Relaxed structures from a DFT study of Cl substituting for Si at the coincidence interface of Pnma NiSi(010) with two sheets of graphene

They can include metastable forms and reference structures, such as a clean host or a free molecule. Learned potentials proposed many of the starting structures, and made any amorphous part.

A periodic cell (C84ClNi65Si64), relaxed in r2SCAN+rVV10 with the first 58 atoms held:
214
Lattice="5.0979 5.5565 0 -10.1958 11.1131 0 0.3987 -1.5391 21.9629" pbc="T T T"
C 0.135 -0.316 16.065
C -0.919 0.656 16.063
C 1.834 1.535 16.065
C -0.594 2.065 16.065
C 0.781 2.507 16.068
C -3.021 2.595 16.069
C -1.647 3.036 16.068
C 3.533 3.387 16.069
C 1.106 3.917 16.067
C -1.322 4.446 16.077
C 2.48 4.359 16.07
C 0.053 4.889 16.073
C -3.749 4.976 16.093
C -2.375 5.417 16.093
C 2.805 5.77 16.07
C -4.802 5.947 16.101
C 0.378 6.3 16.075
C 1.752 6.742 16.068
C -2.049 6.828 16.102
C -0.675 7.27 16.094
C -4.477 7.357 16.11
C -3.103 7.799 16.105
C -6.905 7.886 16.104
C -5.531 8.328 16.111
C -0.35 8.68 16.095
C -7.959 8.858 16.09
C 1.024 9.122 16.084
C -2.778 9.209 16.11
C -5.206 9.739 16.106
C -1.403 9.651 16.106
C -3.831 10.181 16.111
C -7.634 10.268 16.077
C -6.26 10.71 16.086
C -1.078 11.061 16.106
C -8.687 11.239 16.065
C -3.506 11.59 16.111
C -2.132 12.033 16.112
C -5.935 12.12 16.08
C -4.56 12.562 16.097
C -6.988 13.09 16.068
C -4.235 13.972 16.084
C -5.289 14.943 16.072
Si -0.189 -0.457 19.531
Si -2.741 3.088 19.543
Si 2.358 3.109 19.535
Si -5.304 5.098 19.546
Si -0.199 5.089 19.543
Si -2.754 8.647 19.548
Si -7.851 8.66 19.534
Si -5.306 10.656 19.54
Ni 0.627 1.664 19.604
Ni -1.927 6.532 19.612
Ni 3.173 6.527 19.611
Ni -4.482 7.213 19.619
Ni 0.625 7.204 19.621
Ni -7.029 12.102 19.615
Ni -1.935 12.096 19.614
Ni -4.481 12.772 19.607
Si -0.617 1.012 0.848
Si -3.166 4.691 0.833
Si 1.928 4.713 0.849
Si -5.723 6.566 0.827
Si -0.616 6.556 0.841
Si -8.275 10.272 0.838
Si -3.172 10.251 0.826
Si -5.727 12.135 0.828
Ni -2.301 2.506 0.875
Ni 0.249 3.204 0.875
Ni -7.405 8.074 0.867
Ni -2.302 8.06 0.862
Ni 0.25 8.746 0.869
Ni -4.856 8.756 0.861
Ni -7.406 13.635 0.874
Ni -4.854 14.323 0.861
Si 1.191 1.935 2.529
Si -1.351 3.783 2.523
Ni -4.765 5.284 2.492
Ni 0.331 5.289 2.522
Ni -2.217 5.965 2.499
Ni 2.889 5.975 2.532
Si -3.908 7.458 2.489
Si 1.199 7.47 2.519
Si -1.355 9.342 2.501
Si -6.46 9.369 2.496
Ni -9.861 10.865 2.521
Ni -4.768 10.86 2.488
Ni -7.317 11.544 2.508
Ni -2.221 11.531 2.488
Si -3.91 13.041 2.498
Si -6.447 14.915 2.512
Ni -7.406 8.079 4.121
Ni -2.324 8.06 4.137
Ni -4.862 8.742 4.126
Si -3.183 10.238 4.127
Si -0.611 1.008 4.203
Ni -2.304 2.513 4.175
Ni 0.237 3.197 4.195
Si -3.171 4.697 4.164
Si 1.923 4.695 4.183
Si -5.72 6.548 4.155
Si -0.639 6.558 4.174
Ni 0.243 8.749 4.154
Si -8.269 10.283 4.187
Si -5.711 12.14 4.152
Ni -7.39 13.637 4.166
Ni -4.851 14.33 4.157
Ni -2.255 11.527 5.741
Si 1.248 1.931 5.831
Ni -4.753 5.27 5.826
Ni 0.308 5.29 5.816
Ni -2.244 5.968 5.817
Ni 2.871 5.97 5.809
Si -3.943 7.46 5.821
Si 1.203 7.494 5.83
Si -1.37 9.346 5.797
Si -6.418 9.357 5.775
Ni -4.766 10.865 5.794
Ni -7.276 11.559 5.839
Si -3.902 13.068 5.825
Si -1.422 3.803 5.894
Si 3.777 3.776 5.873
Ni -9.855 10.874 5.878
Ni 0.26 3.181 7.353
Si -5.867 6.46 7.394
Ni -7.39 8.113 7.366
Ni -2.372 8.083 7.386
Ni 0.221 8.786 7.42
Si -3.191 10.218 7.417
Si -0.696 1.085 7.495
Ni -2.412 2.552 7.494
Si 1.916 4.722 7.476
Si -0.669 6.579 7.451
Ni -4.882 8.693 7.521
Si -8.199 10.231 7.479
Si -5.65 12.132 7.502
Ni -4.807 14.313 7.506
Ni 2.826 2.544 7.574
Si -3.081 4.753 7.718
Ni 0.4 -0.245 8.924
Si 1.199 1.802 9.018
Ni -4.999 5.197 8.991
Ni 0.309 5.334 8.98
Ni 2.849 6.04 8.995
Ni -7.245 11.496 9.05
Si 3.707 4.022 9.141
Si -4.045 7.297 9.135
Si 1.083 7.432 9.143
Ni -4.6 10.898 9.085
Ni -2.121 6.325 9.162
Si -6.407 9.454 9.204
Si -3.474 12.96 9.254
Si -1.114 8.511 9.374
Ni -6.308 7.264 9.498
Si -2.193 10.742 9.564
Ni -5.613 13.19 9.584
Cl 0.023 3.402 10.021
C 0.193 -0.324 12.739
C 3.59 3.382 12.742
C -6.846 7.879 12.748
C -6.522 9.289 12.737
C -5.147 9.73 12.741
C -8.95 9.818 12.721
C -7.575 10.26 12.724
C -4.822 11.14 12.734
C -7.252 11.67 12.723
C -5.876 12.111 12.716
C -3.124 12.993 12.743
C -5.552 13.523 12.71
C -4.175 13.965 12.721
C 0.517 1.087 12.77
C 1.892 1.529 12.754
C -1.909 1.615 12.79
C -0.535 2.057 12.821
C -2.963 2.586 12.783
C 2.216 2.939 12.778
C 1.165 3.91 12.832
C -2.638 3.995 12.786
C -1.263 4.437 12.822
C 3.916 4.791 12.755
C -3.69 4.967 12.766
C 1.489 5.319 12.799
C -0.939 5.847 12.791
C 2.863 5.762 12.776
C 0.436 6.29 12.79
C -3.366 6.377 12.768
C -1.992 6.819 12.772
C -5.793 6.907 12.761
C -4.418 7.348 12.762
C 0.76 7.7 12.776
C -1.668 8.229 12.772
C -0.292 8.671 12.772
C -4.094 8.758 12.757
C -2.72 9.2 12.769
C 0.032 10.082 12.766
C -2.395 10.611 12.766
C -1.019 11.053 12.771
C -3.449 11.584 12.755
C -0.211 3.467 12.86
Si 1.608 0.402 21.145
Si -0.929 2.231 21.144
Ni -4.371 3.76 21.149
Si -3.484 5.941 21.138
Si 1.617 5.941 21.146
Si -6.042 7.805 21.143
Si -0.934 7.795 21.143
Ni -4.38 9.326 21.149
Si -3.489 11.509 21.14
Si -6.035 13.361 21.145
Ni 0.73 3.761 21.153
Ni -1.819 4.418 21.154
Ni 3.283 4.427 21.159
Ni -9.471 9.33 21.151
Ni -6.926 9.989 21.15
Ni -1.827 9.982 21.15

A slab (C84Ni65Si65), relaxed in r2SCAN+rVV10 with the first 58 atoms held:
214
Lattice="5.0979 5.5565 0 -10.1958 11.1131 0 0 0 31.92" pbc="T T F"
C -0.594 2.065 9.863
C 0.781 2.507 9.867
C -1.647 3.037 9.866
C 1.106 3.917 9.866
C -1.321 4.446 9.875
C 2.48 4.359 9.868
C 0.053 4.889 9.871
C -3.749 4.976 9.891
C -2.375 5.418 9.891
C 2.805 5.77 9.868
C -4.802 5.947 9.899
C 4.179 6.212 9.862
C 0.378 6.299 9.873
C 1.752 6.742 9.866
C -2.049 6.828 9.9
C -0.675 7.27 9.892
C -4.477 7.357 9.908
C -3.103 7.799 9.903
C -6.905 7.886 9.902
C 2.077 8.151 9.867
C -5.531 8.328 9.909
C -0.35 8.68 9.893
C -7.959 8.858 9.888
C 1.024 9.122 9.882
C -2.778 9.209 9.908
C -5.206 9.739 9.904
C -1.403 9.651 9.904
C -3.831 10.181 9.909
C -7.634 10.268 9.876
C -6.26 10.71 9.884
C -1.078 11.061 9.904
C -8.687 11.239 9.863
C -3.506 11.59 9.909
C -2.132 12.033 9.91
C -5.935 12.12 9.878
C -8.362 12.648 9.864
C -4.56 12.562 9.896
C -6.988 13.09 9.866
C -4.235 13.972 9.882
C -6.663 14.5 9.867
C -5.289 14.943 9.87
C -4.963 16.353 9.863
Si -2.741 3.088 13.341
Si 2.358 3.109 13.333
Si -0.199 5.089 13.341
Si -2.754 8.647 13.346
Si -7.851 8.66 13.332
Si -5.306 10.656 13.338
Si -0.206 10.655 13.345
Si -5.287 16.212 13.329
Ni 0.627 1.664 13.402
Ni -1.927 6.532 13.411
Ni 3.173 6.527 13.409
Ni -4.482 7.213 13.417
Ni 0.625 7.204 13.419
Ni -7.029 12.102 13.413
Ni -1.935 12.097 13.412
Ni -4.481 12.772 13.406
C 0.423 1.095 6.501
C -0.631 2.068 6.501
C 2.122 2.947 6.501
C -0.305 3.477 6.502
C 1.069 3.92 6.501
C -2.733 4.006 6.508
C -1.359 4.45 6.506
C 3.821 4.8 6.501
C -3.787 4.979 6.514
C 1.394 5.329 6.502
C 2.768 5.773 6.501
C -1.034 5.858 6.508
C 0.34 6.302 6.506
C -3.461 6.387 6.516
C -2.087 6.831 6.514
C -5.889 6.916 6.519
C 3.093 7.181 6.502
C -4.515 7.36 6.519
C 0.666 7.71 6.508
C -6.942 7.889 6.517
C -1.762 8.239 6.516
C 2.04 8.154 6.506
C -0.388 8.683 6.514
C -4.19 8.769 6.519
C -2.816 9.212 6.519
C -6.617 9.298 6.514
C -5.243 9.742 6.517
C -0.063 10.092 6.516
C -7.671 10.271 6.509
C -2.49 10.621 6.519
C -4.918 11.15 6.515
C -1.116 11.065 6.519
C -3.544 11.594 6.517
C -7.345 11.679 6.506
C -5.971 12.123 6.509
C -8.399 12.652 6.502
C -3.218 13.002 6.515
C -5.646 13.531 6.506
C -4.272 13.975 6.509
C -6.7 14.504 6.502
C -3.947 15.384 6.506
C -5 16.357 6.502
Si -0.929 2.232 14.947
Si -3.485 5.944 14.945
Si -6.044 7.806 14.945
Si -0.936 7.795 14.945
Si -3.491 11.515 14.947
Si -6.035 13.361 14.949
Ni 0.73 3.763 14.956
Ni -1.823 4.418 14.961
Ni 3.283 4.428 14.961
Si 1.618 5.945 14.952
Ni -4.38 9.329 14.954
Ni 0.727 9.318 14.954
Ni -6.929 9.99 14.956
Ni -1.83 9.982 14.956
Si -8.587 11.522 14.952
Ni -4.372 14.89 14.956
Ni 0.646 1.665 16.65
Si -2.769 3.154 16.609
Si 2.327 3.178 16.619
Si -0.218 5.013 16.616
Ni -1.902 6.523 16.632
Ni 3.2 6.529 16.646
Ni -4.461 7.213 16.634
Ni 0.646 7.206 16.639
Si -7.878 8.737 16.613
Si -2.778 8.713 16.599
Si -5.331 10.593 16.605
Si -0.23 10.579 16.602
Ni -7.004 12.102 16.648
Ni -1.907 12.095 16.636
Ni -4.458 12.783 16.641
Si -5.314 16.142 16.62
Si -0.948 2.244 18.304
Ni 0.736 3.753 18.305
Ni -1.82 4.422 18.282
Ni 3.288 4.441 18.302
Si -3.511 5.921 18.27
Si 1.599 5.936 18.296
Si -6.062 7.825 18.278
Si -0.961 7.799 18.279
Ni -4.372 9.322 18.271
Ni 0.727 9.302 18.276
Ni -6.92 10.007 18.29
Ni -1.827 9.986 18.268
Si -8.6 11.518 18.311
Si -3.507 11.502 18.28
Si -6.053 13.379 18.298
Ni -4.364 14.889 18.302
Si -2.776 3.155 19.947
Ni -1.926 6.514 19.924
Ni -4.468 7.202 19.919
Ni 0.632 7.204 19.938
Si -2.788 8.698 19.915
Si -5.313 10.601 19.942
Si -0.238 10.572 19.93
Ni -1.912 12.1 19.918
Ni -4.452 12.789 19.937
Ni 0.648 1.664 19.984
Si 2.341 3.18 19.98
Si -0.235 5.018 19.955
Ni 3.196 6.535 19.966
Si -7.866 8.743 19.964
Ni -6.996 12.114 19.968
Si -5.316 16.147 19.983
Ni -1.86 9.97 21.55
Ni 0.728 3.749 21.605
Ni -1.851 4.423 21.608
Si -3.546 5.929 21.615
Si 1.604 5.965 21.627
Si -6.026 7.83 21.577
Si -0.994 7.773 21.601
Ni -4.361 9.325 21.598
Ni 0.707 9.281 21.585
Ni -6.892 10.025 21.616
Si -3.496 11.536 21.623
Ni -4.359 14.898 21.634
Si -0.975 2.245 21.667
Ni 3.274 4.455 21.659
Si -8.575 11.529 21.669
Si -6.012 13.363 21.659
Si -0.227 5.041 23.235
Ni -1.975 6.5 23.246
Ni 0.599 7.229 23.229
Si -2.781 8.664 23.24
Si -0.381 10.498 23.186
Ni -1.901 12.157 23.175
Ni 0.645 1.647 23.335
Si 2.316 3.157 23.31
Ni -4.481 7.149 23.329
Si -7.826 8.737 23.29
Si -5.261 10.593 23.283
Ni -6.954 12.119 23.335
Ni -4.406 12.8 23.283
Si -5.342 16.171 23.326
Si -2.844 3.255 23.377
Ni 3.155 6.615 23.368
Ni 0.755 3.78 24.804
Ni 3.237 4.52 24.806
Ni 0.43 9.202 24.794
Ni -4.295 14.888 24.818
Si -0.994 2.424 24.91
Ni -1.723 4.612 24.894
Si -3.631 5.71 24.936
Ni -4.191 9.377 24.877
Ni -6.847 9.98 24.856
Si -8.573 11.422 24.935
Si 1.466 5.921 24.995
Si -6.008 7.938 25.009
Si -6.118 13.6 24.983
Si -3.062 11.464 25.098
Si -0.736 6.992 25.202
Ni -0.797 11.302 25.295
Ni -5.206 11.665 25.323
Si -1.833 9.233 25.433

A slab (C84ClNi65Si64), relaxed in r2SCAN+rVV10 with the first 58 atoms held:
214
Lattice="5.0979 5.5565 0 -10.1958 11.1131 0 0 0 31.92" pbc="T T F"
C -0.594 2.065 9.863
C 0.781 2.507 9.867
C -1.647 3.036 9.866
C 1.106 3.917 9.866
C -1.322 4.446 9.875
C 2.48 4.359 9.868
C 0.053 4.889 9.871
C -3.749 4.976 9.891
C -2.375 5.417 9.891
C 2.805 5.77 9.868
C -4.802 5.947 9.9
C 4.179 6.213 9.862
C 0.378 6.3 9.873
C 1.752 6.742 9.866
C -2.049 6.828 9.9
C -0.675 7.27 9.892
C -4.477 7.357 9.908
C -3.103 7.799 9.903
C -6.905 7.886 9.902
C 2.077 8.152 9.867
C -5.531 8.328 9.909
C -0.35 8.68 9.893
C -7.959 8.858 9.888
C 1.024 9.122 9.882
C -2.778 9.209 9.908
C -5.206 9.739 9.904
C -1.403 9.651 9.904
C -3.831 10.181 9.909
C -7.634 10.268 9.876
C -6.26 10.71 9.884
C -1.078 11.061 9.904
C -8.687 11.239 9.863
C -3.506 11.59 9.909
C -2.132 12.033 9.91
C -5.935 12.12 9.878
C -8.362 12.648 9.864
C -4.56 12.562 9.895
C -6.988 13.09 9.866
C -4.235 13.972 9.882
C -6.663 14.5 9.867
C -5.289 14.943 9.87
C -4.963 16.354 9.863
Si -2.741 3.088 13.341
Si 2.358 3.109 13.333
Si -0.199 5.089 13.341
Si -2.754 8.647 13.346
Si -7.851 8.66 13.332
Si -5.306 10.656 13.338
Si -0.206 10.655 13.345
Si -5.287 16.213 13.329
Ni 0.627 1.664 13.402
Ni -1.927 6.532 13.411
Ni 3.173 6.527 13.409
Ni -4.482 7.213 13.417
Ni 0.625 7.204 13.419
Ni -7.029 12.102 13.413
Ni -1.935 12.096 13.412
Ni -4.481 12.772 13.406
C 0.412 1.108 6.504
C -0.642 2.081 6.504
C 2.111 2.96 6.504
C -0.317 3.489 6.505
C 1.057 3.933 6.505
C -2.744 4.018 6.512
C -1.37 4.462 6.51
C 3.81 4.812 6.504
C -3.798 4.991 6.517
C 1.383 5.341 6.505
C 2.757 5.785 6.504
C -1.045 5.87 6.512
C 0.329 6.314 6.51
C -3.473 6.4 6.52
C -2.099 6.843 6.518
C -5.9 6.929 6.522
C 3.082 7.193 6.505
C -4.526 7.373 6.522
C 0.654 7.723 6.512
C -6.954 7.902 6.52
C 2.028 8.166 6.509
C -1.773 8.252 6.52
C -0.399 8.696 6.518
C -4.201 8.781 6.522
C -2.827 9.225 6.523
C -6.628 9.31 6.518
C -5.254 9.754 6.52
C -0.074 10.104 6.519
C -7.682 10.283 6.512
C -2.501 10.633 6.523
C -1.127 11.077 6.523
C -4.929 11.162 6.518
C -3.555 11.606 6.521
C -7.357 11.692 6.509
C -5.983 12.135 6.513
C -8.41 12.665 6.505
C -3.23 13.014 6.518
C -5.657 13.544 6.51
C -4.283 13.988 6.513
C -6.711 14.517 6.506
C -3.958 15.396 6.509
C -5.012 16.369 6.505
Si -0.932 2.231 14.949
Si -3.483 5.943 14.944
Si -6.044 7.806 14.943
Si -0.935 7.793 14.947
Si -3.49 11.512 14.945
Si -6.036 13.363 14.948
Ni 0.729 3.764 14.953
Ni -1.822 4.417 14.963
Ni 3.28 4.429 14.964
Si 1.618 5.947 14.954
Ni -4.379 9.328 14.951
Ni 0.728 9.318 14.952
Ni -6.93 9.99 14.957
Ni -1.828 9.981 14.956
Si -8.587 11.524 14.953
Ni -4.373 14.891 14.953
Ni 0.645 1.668 16.647
Si -2.772 3.158 16.614
Si 2.321 3.181 16.621
Si -0.218 5.01 16.619
Ni -1.9 6.521 16.637
Ni -4.458 7.211 16.626
Ni 0.646 7.205 16.642
Si -7.878 8.734 16.61
Si -2.776 8.71 16.597
Si -5.33 10.594 16.6
Si -0.226 10.576 16.604
Ni -7.003 12.105 16.649
Ni -1.906 12.093 16.633
Ni -4.458 12.784 16.635
Si -5.316 16.145 16.618
Ni 3.196 6.531 16.656
Si -0.94 2.249 18.304
Ni 0.734 3.756 18.313
Ni -1.819 4.422 18.29
Ni 3.282 4.443 18.304
Si -3.511 5.923 18.269
Si 1.586 5.937 18.307
Si -6.056 7.826 18.27
Si -0.959 7.795 18.287
Ni -4.369 9.32 18.265
Ni 0.726 9.299 18.283
Ni -6.918 10.009 18.28
Ni -1.829 9.985 18.264
Si -8.603 11.522 18.309
Si -3.509 11.502 18.273
Si -6.052 13.387 18.293
Ni -4.362 14.89 18.296
Si -2.78 3.148 19.947
Ni -1.934 6.511 19.926
Ni 3.202 6.532 19.95
Ni -4.468 7.204 19.921
Si -7.857 8.739 19.95
Si -2.786 8.697 19.911
Si -5.31 10.603 19.933
Si -0.239 10.584 19.918
Ni -6.992 12.115 19.949
Ni -1.912 12.104 19.907
Ni -4.448 12.788 19.931
Ni 0.649 1.668 19.999
Si 2.324 3.188 19.99
Si -0.242 5.003 19.986
Ni 0.624 7.197 19.963
Si -5.308 16.147 19.974
Ni -1.85 9.979 21.536
Ni -1.864 4.419 21.61
Ni 3.291 4.452 21.639
Si -3.545 5.932 21.627
Si 1.615 5.942 21.605
Si -6.023 7.824 21.573
Si -1.042 7.765 21.626
Ni -4.359 9.329 21.588
Ni 0.683 9.285 21.555
Ni -6.883 10.014 21.603
Si -8.554 11.517 21.65
Si -3.483 11.536 21.618
Si -6 13.355 21.642
Ni -4.343 14.886 21.615
Si -0.976 2.252 21.66
Ni 0.716 3.778 21.695
Ni 0.596 7.228 23.12
Si -2.793 8.677 23.231
Si -0.343 10.459 23.218
Ni -1.877 12.144 23.18
Ni 0.68 1.654 23.301
Si 2.37 3.142 23.284
Si -2.891 3.197 23.309
Si -0.31 5.14 23.302
Ni -2.057 6.523 23.29
Ni 3.172 6.581 23.333
Ni -4.506 7.164 23.31
Si -7.821 8.74 23.288
Si -5.263 10.606 23.266
Ni -6.95 12.118 23.322
Ni -4.386 12.794 23.282
Si -5.305 16.174 23.293
Ni 0.775 3.819 24.708
Si -0.934 2.397 24.82
Ni -1.84 4.443 24.781
Ni 3.27 4.526 24.77
Si 1.511 5.962 24.844
Ni -6.852 10.003 24.845
Ni -4.297 14.902 24.811
Ni 0.495 9.204 24.886
Ni -4.218 9.426 24.869
Si -8.578 11.441 24.943
Si -3.594 5.771 24.976
Si -6.006 7.976 25.014
Si -6.122 13.607 25.002
Si -3.072 11.534 25.108
Si -1.854 9.375 25.319
Ni -0.767 11.366 25.284
Ni -5.221 11.682 25.325
Cl 0.879 7.338 26.401

A slab (C84ClNi65Si64), relaxed in r2SCAN+rVV10 with the first 58 atoms held:
214
Lattice="5.0979 5.5565 0 -10.1958 11.1131 0 0 0 31.92" pbc="T T F"
C -0.594 2.065 9.863
C 0.781 2.507 9.867
C -1.647 3.036 9.866
C 1.106 3.917 9.866
C -1.322 4.446 9.875
C 2.48 4.359 9.868
C 0.053 4.889 9.871
C -3.749 4.976 9.891
C -2.375 5.417 9.891
C 2.805 5.77 9.868
C -4.802 5.947 9.9
C 4.179 6.213 9.862
C 0.378 6.3 9.873
C 1.752 6.742 9.866
C -2.049 6.828 9.9
C -0.675 7.27 9.892
C -4.477 7.357 9.908
C -3.103 7.799 9.903
C -6.905 7.886 9.902
C 2.077 8.152 9.867
C -5.531 8.328 9.909
C -0.35 8.68 9.893
C -7.959 8.858 9.888
C 1.024 9.122 9.882
C -2.778 9.209 9.908
C -5.206 9.739 9.904
C -1.403 9.651 9.904
C -3.831 10.181 9.909
C -7.634 10.268 9.876
C -6.26 10.71 9.884
C -1.078 11.061 9.904
C -8.687 11.239 9.863
C -3.506 11.59 9.909
C -2.132 12.033 9.91
C -5.935 12.12 9.878
C -8.362 12.648 9.864
C -4.56 12.562 9.895
C -6.988 13.09 9.866
C -4.235 13.972 9.882
C -6.663 14.5 9.867
C -5.289 14.943 9.87
C -4.963 16.354 9.863
Si -2.741 3.088 13.341
Si 2.358 3.109 13.333
Si -0.199 5.089 13.341
Si -2.754 8.647 13.346
Si -7.851 8.66 13.332
Si -5.306 10.656 13.338
Si -0.206 10.655 13.345
Si -5.287 16.213 13.329
Ni 0.627 1.664 13.402
Ni -1.927 6.532 13.411
Ni 3.173 6.527 13.409
Ni -4.482 7.213 13.417
Ni 0.625 7.204 13.419
Ni -7.029 12.102 13.413
Ni -1.935 12.096 13.412
Ni -4.481 12.772 13.406
C 0.317 1.067 6.504
C -0.736 2.04 6.504
C 2.017 2.919 6.504
C -0.411 3.448 6.505
C 0.963 3.892 6.505
C -2.838 3.978 6.512
C -1.464 4.421 6.51
C 3.716 4.771 6.504
C -3.892 4.951 6.518
C 1.288 5.301 6.505
C 2.662 5.745 6.504
C -1.139 5.83 6.512
C 0.235 6.274 6.51
C -3.567 6.359 6.52
C -2.193 6.803 6.518
C -5.994 6.888 6.522
C 2.988 7.153 6.505
C -4.62 7.332 6.522
C 0.56 7.682 6.512
C -7.048 7.861 6.52
C 1.934 8.126 6.509
C -1.867 8.211 6.52
C -4.295 8.74 6.522
C -0.494 8.655 6.518
C -2.921 9.184 6.523
C -6.722 9.27 6.517
C -5.349 9.713 6.52
C -0.168 10.063 6.52
C -7.776 10.243 6.512
C -2.596 10.592 6.523
C -1.222 11.036 6.522
C -5.023 11.122 6.518
C -3.649 11.566 6.52
C -7.451 11.651 6.509
C -6.077 12.095 6.512
C -8.505 12.624 6.505
C -3.324 12.974 6.518
C -5.752 13.503 6.509
C -4.378 13.947 6.512
C -6.805 14.476 6.505
C -4.052 15.355 6.509
C -5.106 16.328 6.505
Si -0.927 2.232 14.947
Si -3.485 5.943 14.943
Si -6.047 7.808 14.943
Si -0.935 7.797 14.944
Si -3.493 11.517 14.949
Si -6.035 13.36 14.95
Ni 0.732 3.763 14.953
Ni -1.82 4.417 14.963
Ni 3.284 4.427 14.965
Si 1.621 5.943 14.951
Ni -4.382 9.33 14.953
Ni 0.728 9.319 14.952
Ni -6.93 9.99 14.955
Ni -1.832 9.984 14.952
Si -8.588 11.522 14.952
Ni -4.372 14.889 14.955
Si -2.767 3.151 16.606
Si 2.327 3.176 16.622
Si -0.213 5.012 16.616
Ni -1.901 6.524 16.628
Ni 3.206 6.527 16.646
Ni -4.463 7.216 16.626
Ni 0.649 7.205 16.637
Si -7.882 8.741 16.617
Si -2.778 8.714 16.595
Si -5.335 10.594 16.604
Si -0.233 10.583 16.596
Ni -7.006 12.101 16.649
Ni -1.91 12.098 16.634
Ni -4.462 12.784 16.645
Si -5.309 16.139 16.624
Ni 0.649 1.663 16.65
Si -0.937 2.246 18.303
Ni 0.743 3.753 18.311
Ni -1.819 4.426 18.271
Ni 3.291 4.435 18.305
Si -3.514 5.925 18.261
Si 1.607 5.934 18.29
Si -6.063 7.825 18.274
Si -0.961 7.807 18.268
Ni -4.373 9.322 18.265
Ni 0.727 9.307 18.267
Ni -6.92 10.008 18.295
Ni -1.829 9.989 18.264
Si -8.599 11.52 18.323
Si -3.512 11.502 18.28
Si -6.055 13.37 18.308
Ni -4.368 14.886 18.31
Si -2.771 3.156 19.932
Si -0.233 5.034 19.94
Ni -1.927 6.52 19.903
Ni -4.471 7.208 19.913
Ni 0.637 7.213 19.922
Si -2.795 8.704 19.913
Si -5.307 10.596 19.947
Si -0.239 10.578 19.921
Ni -1.915 12.098 19.917
Ni -4.451 12.779 19.946
Ni 0.651 1.658 20.003
Si 2.348 3.179 19.994
Ni 3.2 6.535 19.956
Si -7.869 8.736 19.958
Ni -6.993 12.109 19.985
Si -5.32 16.138 19.997
Ni -1.858 9.974 21.539
Si -0.977 2.257 21.646
Ni 0.726 3.777 21.577
Ni -1.849 4.433 21.586
Si -3.541 5.933 21.595
Si 1.621 5.97 21.616
Si -6.031 7.829 21.573
Si -0.987 7.78 21.575
Ni -4.367 9.329 21.619
Ni 0.715 9.29 21.564
Ni -6.899 10.017 21.599
Si -3.503 11.534 21.648
Ni -4.35 14.884 21.637
Ni 3.281 4.441 21.692
Si -8.583 11.521 21.706
Si -5.999 13.358 21.666
Si -0.221 5.074 23.199
Ni -1.971 6.511 23.222
Ni 0.61 7.252 23.198
Si -2.755 8.664 23.22
Si -0.37 10.504 23.171
Ni -1.891 12.16 23.18
Ni 0.563 1.671 23.258
Si 2.294 3.077 23.306
Ni -4.466 7.152 23.314
Si -7.801 8.75 23.302
Si -5.343 10.514 23.336
Ni -6.948 12.097 23.261
Ni -4.388 12.811 23.319
Si -5.289 16.197 23.328
Si -2.838 3.268 23.361
Ni 3.161 6.621 23.362
Ni 0.754 3.809 24.741
Ni 3.256 4.484 24.726
Si -0.964 2.457 24.847
Ni 0.435 9.201 24.779
Ni -4.308 14.886 24.841
Ni -1.712 4.632 24.868
Si -3.622 5.705 24.912
Si 1.498 5.924 24.947
Ni -4.119 9.33 24.867
Si -6.097 13.537 24.904
Si -5.961 7.933 24.97
Ni -6.915 9.896 24.993
Si -3.053 11.438 25.103
Si -0.706 6.978 25.181
Ni -0.78 11.298 25.288
Ni -5.205 11.591 25.307
Si -1.803 9.221 25.447
Cl -8.473 10.604 26.381
